Relaxed structures: Pb(001) on HfO2(111) (baddeleyite structure)

The metal film is strained to fit the substrate, and the learned potential PET-MAD placed it. DFT then relaxed the substrate's upper half and the film's two nearest planes, with the rest of the film rigid.

The strained film alone (48 Pb atoms), relaxed in r2SCAN+rVV10:
48
Lattice="7.2666 0 0 -2.037 20.1058 0 0 0 29.2045" pbc="T T F"
Pb 3.046 1.346 16.089
Pb 6.648 1.365 16.058
Pb 2.685 4.72 16.056
Pb 6.343 4.705 16.058
Pb 5.989 8.049 16.071
Pb 2.352 8.06 16.055
Pb 2.008 11.416 16.06
Pb 5.672 11.413 16.053
Pb 1.687 14.776 16.051
Pb 5.301 14.753 16.07
Pb 1.354 18.107 16.054
Pb 4.963 18.117 16.055
Pb 1.047 3.03 18.349
Pb 0.717 6.386 18.349
Pb 3.998 9.749 18.335
Pb 0.038 13.094 18.348
Pb 3.678 13.092 18.342
Pb -0.313 16.445 18.332
Pb -0.652 19.788 18.348
Pb 4.689 3.052 18.354
Pb 4.332 6.392 18.351
Pb 0.372 9.737 18.352
Pb 3.328 16.442 18.356
Pb 2.983 19.791 18.355
Pb 3.032 1.373 21.01
Pb 6.665 1.373 21.01
Pb 2.692 4.724 21.01
Pb 6.326 4.724 21.01
Pb 2.353 8.075 21.01
Pb 5.986 8.075 21.01
Pb 2.013 11.426 21.01
Pb 5.647 11.426 21.01
Pb 1.674 14.777 21.01
Pb 5.307 14.777 21.01
Pb 1.334 18.128 21.01
Pb 4.968 18.128 21.01
Pb 1.045 3.049 23.487
Pb 4.679 3.049 23.487
Pb 0.706 6.4 23.487
Pb 4.339 6.4 23.487
Pb 0.366 9.751 23.487
Pb 4 9.751 23.487
Pb 0.027 13.102 23.487
Pb 3.66 13.102 23.487
Pb -0.313 16.453 23.487
Pb 3.321 16.453 23.487
Pb -0.652 19.804 23.487
Pb 2.981 19.804 23.487

The substrate's slab alone (36 Hf and 72 O atoms), relaxed in r2SCAN+rVV10:
108
Lattice="7.2666 0 0 -2.037 20.1058 0 0 0 29.2045" pbc="T T F"
O 3.306 3.54 5.5
O 0.205 10.242 5.5
O 4.37 16.944 5.5
O 6.205 2.864 5.762
O 1.013 5.406 5.832
O 3.104 9.566 5.762
O 5.178 12.107 5.832
O 0.003 16.268 5.762
O 2.077 18.809 5.832
O 4.812 6.222 6.023
O 1.711 12.924 6.023
O -1.39 19.626 6.023
Hf 2.962 5.239 6.432
Hf -0.14 11.941 6.432
Hf 4.026 18.643 6.432
Hf 6.527 4.831 6.505
Hf 3.426 11.533 6.505
Hf 0.325 18.235 6.505
Hf 4.325 2.302 6.684
Hf 1.223 9.004 6.684
Hf 5.389 15.706 6.684
Hf 0.366 1.568 6.77
Hf 4.532 8.27 6.77
Hf 1.431 14.972 6.77
O 5.73 0.674 7.08
O 2.629 7.376 7.08
O -0.473 14.078 7.08
O 2.417 1.566 7.152
O -0.684 8.268 7.152
O 3.481 14.97 7.152
O 4.611 4.088 7.614
O 1.51 10.79 7.614
O -1.591 17.492 7.614
O 0.294 3.426 7.744
O 4.459 10.128 7.744
O 1.358 16.83 7.744
O -0.493 5.786 8.302
O 3.672 12.488 8.302
O 0.571 19.19 8.302
O 2.439 5.121 8.471
O -0.662 11.823 8.471
O 3.503 18.525 8.471
O 0.431 0.906 8.705
O 4.596 7.608 8.705
O 1.495 14.309 8.705
O 4.34 1.839 8.887
O 1.239 8.54 8.887
O 5.405 15.242 8.887
Hf 5.83 0.379 9.336
Hf 2.438 0.87 9.251
Hf 2.729 7.081 9.336
Hf -0.664 7.572 9.251
Hf -0.372 13.783 9.336
Hf 3.502 14.274 9.251
Hf 0.58 4.411 9.484
Hf 4.746 11.113 9.484
Hf 1.645 17.815 9.484
Hf 3.976 3.911 9.625
Hf 0.875 10.613 9.625
Hf 5.04 17.315 9.625
O 2.12 2.937 9.939
O 6.285 9.639 9.939
O 3.184 16.341 9.939
O 5.99 3.876 10.133
O 2.889 10.578 10.133
O -0.212 17.28 10.133
O 0.872 6.367 10.354
O 5.037 13.069 10.354
O 1.936 19.771 10.354
O 3.803 5.709 10.532
O 0.702 12.411 10.532
O 4.868 19.113 10.532
O 6.12 1.36 11.089
O 3.019 8.062 11.089
O -0.082 14.764 11.089
O 1.801 0.697 11.213
O 5.966 7.399 11.213
O 2.865 14.101 11.213
O 4.008 3.23 11.7
O 0.701 4.105 11.739
O 0.907 9.932 11.7
O 4.866 10.807 11.739
O 5.072 16.634 11.7
O 1.765 17.509 11.739
Hf 2.099 2.476 12.145
Hf 6.066 3.216 12.067
Hf 6.264 9.178 12.145
Hf 2.965 9.918 12.067
Hf 3.163 15.88 12.145
Hf -0.136 16.62 12.067
Hf 4.056 6.659 12.323
Hf 0.955 13.361 12.323
Hf 5.12 20.063 12.323
Hf 0.361 6.244 12.393
Hf 4.526 12.946 12.393
Hf 1.425 19.648 12.393
O 5.784 5.262 12.806
O 2.682 11.964 12.806
O -0.419 18.666 12.806
O 2.307 6.079 13.001
O -0.794 12.781 13.001
O 3.371 19.483 13.001
O 0.22 1.923 13.073
O 4.385 8.625 13.073
O 1.284 15.326 13.073
O 3.118 1.24 13.326
O 0.017 7.942 13.326
O 4.182 14.644 13.326

The strained film alone (48 Pb atoms), relaxed in r2SCAN+rVV10:
48
Lattice="7.2666 0 0 -2.037 20.1058 0 0 0 29.2045" pbc="T T F"
Pb 3.026 1.346 15.553
Pb 6.66 1.346 15.553
Pb 2.687 4.697 15.553
Pb 6.32 4.697 15.553
Pb 2.347 8.048 15.553
Pb 5.981 8.048 15.553
Pb 2.008 11.399 15.553
Pb 5.641 11.399 15.553
Pb 1.668 14.75 15.553
Pb 5.302 14.749 15.553
Pb 1.329 18.101 15.554
Pb 4.962 18.101 15.554
Pb 1.04 3.022 17.874
Pb 4.674 3.022 17.874
Pb 0.701 6.373 17.874
Pb 4.334 6.373 17.874
Pb 0.361 9.724 17.874
Pb 3.995 9.724 17.874
Pb 0.022 13.075 17.874
Pb 3.655 13.075 17.874
Pb -0.318 16.426 17.874
Pb 3.316 16.426 17.874
Pb -0.657 19.777 17.874
Pb 2.976 19.777 17.874
Pb 3.028 1.35 20.57
Pb 6.662 1.35 20.57
Pb 2.689 4.701 20.57
Pb 6.322 4.701 20.57
Pb 2.349 8.052 20.57
Pb 5.983 8.052 20.57
Pb 2.01 11.402 20.57
Pb 5.643 11.402 20.57
Pb 1.67 14.753 20.57
Pb 5.303 14.753 20.57
Pb 1.331 18.104 20.57
Pb 4.964 18.104 20.57
Pb 1.042 3.025 23.047
Pb 4.675 3.025 23.047
Pb 0.702 6.376 23.047
Pb 4.336 6.376 23.047
Pb 0.363 9.727 23.047
Pb 3.996 9.727 23.047
Pb 0.023 13.078 23.047
Pb 3.657 13.078 23.047
Pb -0.316 16.429 23.047
Pb 3.317 16.429 23.047
Pb -0.656 19.78 23.047
Pb 2.978 19.78 23.047
